Relaxed crystal structures

RaHgPb (P63mc), relaxed in r2SCAN:
{"group": "P6_3mc", "cell": {"a": 5.122, "c": 9.989}, "sites": [["Ra", "2a", 0, 0, 0], ["Hg", "2b", "1/3", "2/3", 0.2357], ["Pb", "2b", "1/3", "2/3", 0.7619]]}

Mg2Pb (Fm-3m), relaxed in r2SCAN:
{"group": "Fm-3m", "cell": {"a": 6.828}, "sites": [["Mg", "8c", 0.25, 0.25, 0.25], ["Pb", "4a", 0, 0, 0]]}

Cs3LiPb5 (I4mm), relaxed in r2SCAN:
{"group": "I4mm", "cell": {"a": 8.712, "c": 11.275}, "sites": [["Cs", "4b", 0, 0.5, 0.25], ["Cs", "2a", 0, 0, 0.5327], ["Li", "2a", 0, 0, 0.8532], ["Pb", "8c", 0.1815, 0.1815, 0.0005], ["Pb", "2a", 0, 0, 0.1944]]}

Cs6Tl2Pb7 (P1), relaxed in r2SCAN:
{"group": "P1", "cell": {"a": 10.776, "b": 10.424, "c": 9.855, "alpha": 118, "beta": 93.99, "gamma": 119.76}, "sites": [["Cs", "1a", 0.5, 0.75, 0.25], ["Cs", "1a", 0.4718, 0.1588, 1.0971], ["Cs", "1a", 0.2742, 0.2481, 0.637], ["Cs", "1a", 0.8884, 0.6662, 0.3078], ["Cs", "1a", 0.2147, 0.5809, 0.4955], ["Cs", "1a", 0.8868, 0.3892, 0.7363], ["Tl", "1a", 0.1554, 0.234, 0.0605], ["Tl", "1a", 0.5697, 0.8057, 0.8588], ["Pb", "1a", 0.0429, -0.1537, -0.2443], ["Pb", "1a", 0.8541, 0.2146, 1.0334], ["Pb", "1a", 0.0732, 0.9118, 0.1016], ["Pb", "1a", -0.2904, 0.6392, 0.9519], ["Pb", "1a", 0.6715, 0.5764, 0.606], ["Pb", "1a", 0.8827, 0.0592, 0.2228], ["Pb", "1a", -0.1612, -0.034, 0.6936]]}

Cs6Tl2Pb3Sn4 (P1), no spin, relaxed in r2SCAN:
{"group": "P1", "cell": {"a": 10.82, "b": 10.444, "c": 9.69, "alpha": 117.88, "beta": 93.73, "gamma": 120.17}, "sites": [["Cs", "1a", 0.5, 0.75, 0.25], ["Cs", "1a", 0.4612, 0.1655, 1.1001], ["Cs", "1a", 0.2749, 0.2599, 0.625], ["Cs", "1a", 0.881, 0.6742, 0.2988], ["Cs", "1a", 0.2002, 0.5998, 0.4982], ["Cs", "1a", 0.8747, 0.4038, 0.7313], ["Tl", "1a", 0.1498, 0.2473, 0.0623], ["Tl", "1a", 0.5648, 0.817, 0.8495], ["Sn", "1a", 0.0327, -0.1358, -0.2421], ["Pb", "1a", 0.8482, 0.2269, 1.0295], ["Sn", "1a", 0.0551, 0.9199, 0.0893], ["Sn", "1a", -0.2911, 0.6626, 0.9452], ["Sn", "1a", 0.6794, 0.6047, 0.6115], ["Pb", "1a", 0.8766, 0.0715, 0.2213], ["Pb", "1a", -0.1599, -0.0166, 0.6887]]}

Cs6In2Pb3Sn4 (P1), relaxed in r2SCAN:
{"group": "P1", "cell": {"a": 10.839, "b": 10.362, "c": 9.701, "alpha": 118.01, "beta": 93.65, "gamma": 119.85}, "sites": [["Cs", "1a", 0.5, 0.75, 0.25], ["Cs", "1a", 0.4691, 0.1707, 0.1089], ["Cs", "1a", 0.2864, 0.2602, 0.6438], ["Cs", "1a", 0.8929, 0.6767, 0.3132], ["Cs", "1a", 0.2175, 0.6002, 0.5111], ["Cs", "1a", 0.8933, 0.407, 0.7451], ["In", "1a", 0.142, 0.2347, 0.0625], ["In", "1a", 0.5835, 0.8152, 0.8657], ["Sn", "1a", 0.0403, 0.8637, 0.7685], ["Sn", "1a", 0.0667, 0.9237, 0.1016], ["Sn", "1a", 0.7212, 0.6605, 0.9597], ["Sn", "1a", 0.6875, 0.5993, 0.6254], ["Pb", "1a", 0.8509, 0.2228, 0.041], ["Pb", "1a", 0.8852, 0.0701, 0.2337], ["Pb", "1a", 0.8401, 0.9756, 0.698]]}

Cs6Tl2Pb3Sn4 (P1), relaxed in r2SCAN:
{"group": "P1", "cell": {"a": 10.821, "b": 10.445, "c": 9.69, "alpha": 117.89, "beta": 93.71, "gamma": 120.18}, "sites": [["Cs", "1a", 0.5, 0.75, 0.25], ["Cs", "1a", 0.461, 0.1655, 0.0998], ["Cs", "1a", 0.2749, 0.2603, 0.6251], ["Cs", "1a", 0.8808, 0.6741, 0.2983], ["Cs", "1a", 0.1998, 0.5996, 0.4979], ["Cs", "1a", 0.8745, 0.4039, 0.731], ["Tl", "1a", 0.1495, 0.2474, 0.0617], ["Tl", "1a", 0.5646, 0.8172, 0.8492], ["Sn", "1a", 0.0325, 0.8642, 0.7575], ["Sn", "1a", 0.0548, 0.9202, 0.089], ["Sn", "1a", 0.7088, 0.6629, 0.9449], ["Sn", "1a", 0.6792, 0.6048, 0.6112], ["Pb", "1a", 0.8479, 0.227, 0.029], ["Pb", "1a", 0.8763, 0.0717, 0.2209], ["Pb", "1a", 0.84, 0.9835, 0.6882]]}
